Relaxed structures: P4/mmm CoPt(001) on F-43m InP(100)

5 cells of CoPt(001) on 2 of InP(100), with [2-10] along [001]; the film is strained by −1.5% and −1.5% in the plane and +1.6% along its normal. The learned potential PET-MAD placed the film on the substrate, for up to three pairs of terminations. DFT then relaxed up to 6 Å on each side of the interface, with the rest of the substrate held and the rest of the film rigid, and the same atoms of each slab alone.

The interface (20 Co, 16 In, 16 P and 20 Pt atoms), relaxed in r2SCAN+rVV10:
72
Lattice="4.162 4.162 0 -4.162 4.162 0 0 0 50.4" pbc="T T F"
In -0.001 0.005 7.416
P 0.001 2.387 7.624
P 0.001 5.946 7.622
In -2.08 6.242 9.177
In 2.078 6.242 9.178
P -2.088 4.161 10.665
P 2.088 4.16 10.665
In 0 0 12.128
In 0 4.162 12.128
P 0 2.081 13.6
P 0 6.243 13.6
In -2.081 2.081 15.071
In 2.081 2.081 15.071
P -2.081 4.162 16.543
P 2.081 4.162 16.543
In 0 0 18.015
In 0 4.162 18.015
P 0 2.081 19.486
P 0 6.243 19.486
In -2.081 2.081 20.958
In 2.081 2.081 20.958
P -2.081 4.162 22.429
P 2.081 4.162 22.429
In 0 0 23.901
In 0 4.162 23.901
P -0.241 2.078 25.38
P 0.195 6.248 25.365
In -2.1 6.191 26.379
In 2.011 6.187 27.366
In -0.047 4.087 27.976
P 2.568 3.311 28.601
P -2.66 4.878 28.59
Co -1.766 3.22 29.804
Co 1.67 4.966 29.812
Co 0.848 2.433 29.861
Co -0.944 5.751 29.861
Co -0.045 8.258 29.885
Pt -0.879 1.607 31.692
Pt -0.049 4.094 31.658
Pt 0.782 6.582 31.692
Pt 2.443 3.27 31.755
Pt -2.542 4.918 31.753
Co 0.767 2.436 33.586
Co -1.71 3.252 33.578
Co 1.611 4.935 33.578
Co -0.866 5.751 33.587
Co -0.049 8.256 33.596
Pt -0.882 1.596 35.464
Pt 2.448 3.261 35.464
Pt -0.05 4.093 35.464
Pt -2.547 4.926 35.464
Pt 0.783 6.591 35.464
Co 0.783 2.429 37.349
Co -1.714 3.261 37.349
Co 1.615 4.926 37.349
Co -0.882 5.758 37.349
Co -0.05 8.255 37.349
Pt -0.882 1.596 39.235
Pt 2.448 3.261 39.235
Pt -0.05 4.093 39.235
Pt -2.547 4.926 39.235
Pt 0.783 6.591 39.235
Co 0.783 2.429 41.121
Co -1.714 3.261 41.121
Co 1.615 4.926 41.121
Co -0.882 5.758 41.121
Co -0.05 8.255 41.121
Pt -0.882 1.596 43.007
Pt 2.448 3.261 43.007
Pt -0.05 4.093 43.007
Pt -2.547 4.926 43.007
Pt 0.783 6.591 43.007

The strained slab of P4/mmm CoPt(001) alone (20 Co and 20 Pt atoms), relaxed in r2SCAN+rVV10:
40
Lattice="4.162 4.162 0 -4.162 4.162 0 0 0 26.88" pbc="T T F"
Co 0.782 2.429 6.876
Co -1.715 3.261 6.876
Co 1.614 4.926 6.876
Co -0.883 5.758 6.876
Co -0.051 8.255 6.876
Pt -0.883 1.596 8.728
Pt 2.447 3.261 8.728
Pt -0.051 4.093 8.728
Pt -2.548 4.926 8.728
Pt 0.782 6.59 8.728
Co 0.782 2.428 10.607
Co -1.716 3.261 10.607
Co 1.614 4.926 10.607
Co -0.883 5.758 10.607
Co -0.051 8.255 10.607
Pt -0.883 1.596 12.497
Pt 2.447 3.261 12.497
Pt -0.051 4.093 12.497
Pt -2.548 4.926 12.497
Pt 0.782 6.59 12.497
Co 0.782 2.428 14.383
Co -1.716 3.261 14.383
Co 1.614 4.926 14.383
Co -0.883 5.758 14.383
Co -0.051 8.255 14.383
Pt -0.883 1.596 16.269
Pt 2.447 3.261 16.269
Pt -0.051 4.093 16.269
Pt -2.548 4.926 16.269
Pt 0.782 6.59 16.269
Co 0.782 2.428 18.155
Co -1.716 3.261 18.155
Co 1.614 4.926 18.155
Co -0.883 5.758 18.155
Co -0.051 8.255 18.155
Pt -0.883 1.596 20.041
Pt 2.447 3.261 20.041
Pt -0.051 4.093 20.041
Pt -2.548 4.926 20.041
Pt 0.782 6.59 20.041

The interface (20 Co, 16 In, 16 P and 20 Pt atoms), relaxed in r2SCAN+rVV10:
72
Lattice="4.162 4.162 0 -4.162 4.162 0 0 0 51.2" pbc="T T F"
P 0.004 6.188 6.753
In -1.606 6.25 8.576
In 1.603 6.253 8.586
P -2.086 4.17 9.987
P 2.081 4.167 9.984
In -0.003 0.025 11.482
In -0.002 4.137 11.478
P 0 2.081 12.947
P 0 6.243 12.947
In -2.081 2.081 14.418
In 2.081 2.081 14.418
P -2.081 4.162 15.89
P 2.081 4.162 15.89
In 0 0 17.361
In 0 4.162 17.361
P 0 2.081 18.833
P 0 6.243 18.833
In -2.081 2.081 20.304
In 2.081 2.081 20.304
P -2.081 4.162 21.776
P 2.081 4.162 21.776
In 0 0 23.247
In 0 4.162 23.247
P 0 2.081 24.719
P 0 6.243 24.719
In -2.041 2.111 26.173
In 2.04 2.057 26.17
P 2.099 4.161 27.587
P -2.003 4.175 27.658
In 0.017 7.873 29.01
In 0.123 4.672 29.132
P -0.375 2.118 30.13
Co 1.335 3.044 31.302
Co -1.242 3.886 31.348
Co 2.014 5.503 31.306
Co -0.365 6.35 31.255
Co 0.466 0.48 31.377
Pt -0.39 2.185 33.209
Pt -2.889 3.019 33.205
Pt 2.937 3.845 33.17
Pt 0.444 4.689 33.202
Pt -2.043 5.52 33.17
Co 0.443 0.52 35.072
Co 1.278 3.015 35.074
Co -1.22 3.86 35.076
Co 2.116 5.516 35.08
Co -0.393 6.353 35.078
Pt -0.388 2.188 36.955
Pt -2.885 3.02 36.955
Pt 2.942 3.853 36.955
Pt 0.445 4.685 36.955
Pt -2.053 5.518 36.955
Co 0.445 0.523 38.841
Co 1.277 3.02 38.841
Co -1.22 3.853 38.841
Co 2.11 5.518 38.841
Co -0.388 6.35 38.841
Pt -0.388 2.188 40.727
Pt -2.885 3.02 40.727
Pt 2.942 3.853 40.727
Pt 0.445 4.685 40.727
Pt -2.053 5.518 40.727
Co 0.445 0.523 42.613
Co 1.277 3.02 42.613
Co -1.22 3.853 42.613
Co 2.11 5.518 42.613
Co -0.388 6.35 42.613
Pt -0.388 2.188 44.498
Pt -2.885 3.02 44.498
Pt 2.942 3.853 44.498
Pt 0.445 4.685 44.498
Pt -2.053 5.518 44.498

The strained slab of P4/mmm CoPt(001) alone (20 Co and 20 Pt atoms), relaxed in r2SCAN+rVV10:
40
Lattice="4.162 4.162 0 -4.162 4.162 0 0 0 26.88" pbc="T T F"
Pt 2.133 2.803 6.903
Pt -0.364 3.635 6.903
Pt -2.861 4.468 6.903
Pt 2.966 5.3 6.903
Pt 0.469 6.132 6.903
Co 0.468 1.97 8.7
Co -2.029 2.803 8.7
Co 1.301 4.467 8.7
Co -1.196 5.3 8.7
Co -0.364 7.797 8.7
Pt 2.133 2.803 10.629
Pt -0.364 3.635 10.629
Pt -2.861 4.467 10.629
Pt 2.966 5.3 10.629
Pt 0.468 6.132 10.629
Co 0.468 1.97 12.497
Co -2.029 2.802 12.497
Co 1.301 4.467 12.497
Co -1.197 5.3 12.497
Co -0.364 7.797 12.497
Pt 2.133 2.802 14.383
Pt -0.364 3.635 14.383
Pt -2.861 4.467 14.383
Pt 2.965 5.3 14.383
Pt 0.468 6.132 14.383
Co 0.468 1.97 16.269
Co -2.029 2.802 16.269
Co 1.301 4.467 16.269
Co -1.197 5.3 16.269
Co -0.364 7.797 16.269
Pt 2.133 2.802 18.155
Pt -0.364 3.635 18.155
Pt -2.861 4.467 18.155
Pt 2.965 5.3 18.155
Pt 0.468 6.132 18.155
Co 0.468 1.97 20.041
Co -2.029 2.802 20.041
Co 1.301 4.467 20.041
Co -1.197 5.3 20.041
Co -0.364 7.797 20.041
